Relaxed structures: Tl(0001) on Al-ended Nb2AlC(0001) (211 MAX structure)

The metal film is strained to fit the substrate, and the learned potential PET-MAD placed it. DFT then relaxed the substrate's upper half and the film's two nearest planes, with the rest of the film rigid.

The strained film alone (28 Tl atoms), relaxed in r2SCAN+rVV10:
28
Lattice="9.2969 0 0 -4.6484 8.0513 0 0 0 33.6571" pbc="T T F"
Tl 6.81 0.491 19.975
Tl 0.805 1.677 19.986
Tl 4.21 2.84 19.977
Tl -1.786 4.018 19.995
Tl 1.537 5.096 19.995
Tl 4.832 6.283 19.966
Tl -1.167 7.465 19.978
Tl 8.824 0.138 22.623
Tl 2.843 1.317 22.619
Tl 6.184 2.44 22.621
Tl 0.193 3.599 22.635
Tl 3.525 4.759 22.625
Tl -2.477 5.906 22.625
Tl 0.84 7.04 22.623
Tl 6.835 0.536 25.133
Tl 0.859 1.686 25.133
Tl 4.179 2.836 25.133
Tl -1.798 3.986 25.133
Tl 1.523 5.137 25.133
Tl 4.843 6.287 25.133
Tl -1.134 7.437 25.133
Tl 8.827 0.152 27.891
Tl 2.851 1.303 27.891
Tl 6.171 2.453 27.891
Tl 0.194 3.603 27.891
Tl 3.515 4.753 27.891
Tl -2.462 5.903 27.891
Tl 0.859 7.054 27.891

The substrate's slab alone (18 Al, 18 C and 36 Nb atoms), relaxed in r2SCAN+rVV10:
72
Lattice="9.2969 0 0 -4.6484 8.0513 0 0 0 33.6571" pbc="T T F"
Nb 0.001 1.791 5.5
Nb 3.1 1.791 5.5
Nb 6.199 1.791 5.5
Nb -1.548 4.475 5.5
Nb 1.551 4.475 5.5
Nb 4.65 4.475 5.5
Nb -3.098 7.159 5.5
Nb 0.001 7.159 5.5
Nb 3.1 7.159 5.5
C 0.001 0.002 6.677
C 3.1 0.002 6.677
C 6.199 0.002 6.677
C -1.549 2.686 6.677
C 1.55 2.686 6.677
C 4.649 2.686 6.677
C -3.098 5.369 6.677
C 0.001 5.369 6.677
C 3.1 5.369 6.677
Nb 1.55 0.896 7.939
Nb 4.649 0.896 7.939
Nb 7.748 0.896 7.939
Nb 0 3.58 7.939
Nb 3.099 3.58 7.939
Nb 6.198 3.58 7.939
Nb -1.549 6.264 7.939
Nb 1.55 6.264 7.939
Nb 4.649 6.264 7.939
Al 0 1.789 10.19
Al 3.099 1.789 10.19
Al 6.198 1.789 10.19
Al -1.549 4.473 10.19
Al 1.55 4.473 10.19
Al 4.648 4.473 10.19
Al -3.099 7.157 10.19
Al 0 7.157 10.19
Al 3.099 7.157 10.19
Nb 1.549 0.894 12.422
Nb 4.648 0.894 12.422
Nb 7.747 0.894 12.422
Nb -0.001 3.578 12.422
Nb 3.098 3.578 12.422
Nb 6.197 3.578 12.422
Nb -1.55 6.262 12.422
Nb 1.549 6.262 12.422
Nb 4.648 6.262 12.422
C -0.001 0 13.665
C 3.098 0 13.665
C 6.197 0 13.665
C -1.55 2.684 13.665
C 1.549 2.684 13.665
C 4.648 2.684 13.665
C -3.1 5.367 13.665
C -0.001 5.367 13.665
C 3.098 5.367 13.665
Nb -0.001 1.789 14.91
Nb 3.098 1.789 14.91
Nb 6.197 1.789 14.91
Nb -1.55 4.473 14.91
Nb 1.549 4.473 14.91
Nb 4.648 4.473 14.91
Nb -3.1 7.157 14.91
Nb -0.001 7.157 14.91
Nb 3.098 7.157 14.91
Al 1.549 0.895 17.122
Al 4.648 0.895 17.122
Al 7.747 0.895 17.122
Al -0.001 3.579 17.122
Al 3.098 3.579 17.122
Al 6.197 3.579 17.122
Al -1.55 6.262 17.122
Al 1.549 6.262 17.122
Al 4.648 6.262 17.122

The strained film alone (28 Tl atoms), relaxed in r2SCAN+rVV10:
28
Lattice="9.2969 0 0 -4.6484 8.0513 0 0 0 33.6571" pbc="T T F"
Tl 6.835 0.522 19.705
Tl 0.858 1.673 19.705
Tl 4.178 2.823 19.705
Tl -1.798 3.973 19.705
Tl 1.522 5.123 19.705
Tl 4.842 6.273 19.705
Tl -1.134 7.423 19.705
Tl 8.828 0.141 22.377
Tl 2.851 1.292 22.377
Tl 6.172 2.442 22.377
Tl 0.195 3.592 22.377
Tl 3.516 4.742 22.377
Tl -2.461 5.892 22.377
Tl 0.859 7.043 22.377
Tl 6.836 0.525 24.938
Tl 0.859 1.676 24.938
Tl 4.18 2.826 24.938
Tl -1.797 3.976 24.938
Tl 1.524 5.126 24.938
Tl 4.844 6.277 24.938
Tl -1.133 7.427 24.938
Tl 8.828 0.142 27.696
Tl 2.852 1.292 27.696
Tl 6.172 2.442 27.696
Tl 0.195 3.593 27.696
Tl 3.516 4.743 27.696
Tl -2.461 5.893 27.696
Tl 0.86 7.043 27.696
